Relaxed structures from a DFT study of gaseous HfF3(NH2); name: amidotrifluorohafnium

They can include metastable forms and fragments. An ion may have rearranged or come apart. Learned potentials proposed many of the starting structures.

The neutral form of HfF3(NH2) (3 F, 2 H, 1 Hf and 1 N atoms, singlet), relaxed in ωB97X-D3(BJ):
7
pbc="F F F"
Hf -0.506 -0.364 0.454
F -0.925 -2.076 -0.302
F -2.115 0.67 0.521
F 0.307 -0.632 2.165
N 0.821 0.616 -0.715
H 0.591 1.199 -1.508
H 1.827 0.587 -0.614

The cation of HfF3(NH2) (3 F, 2 H, 1 Hf and 1 N atoms, charge +1, doublet), relaxed in ωB97X-D3(BJ):
7
pbc="F F F"
Hf -0.648 -0.457 0.543
F -1.007 -2.03 -0.403
F -2.085 0.737 0.623
F 0.256 -0.71 2.162
N 0.892 0.629 -0.751
H 0.757 0.927 -1.724
H 1.835 0.903 -0.451

The anion of HfF3(NH2) (3 F, 2 H, 1 Hf and 1 N atoms, charge -1, doublet), relaxed in ωB97X-D3(BJ):
7
pbc="F F F"
Hf -0.039 0.296 0.839
F 0.433 2.121 0.206
F 1.508 0.201 2.068
F -0.747 -1.471 1.417
N -0.379 -0.261 -1.145
H -0.639 -1.191 -1.44
H -0.136 0.304 -1.946
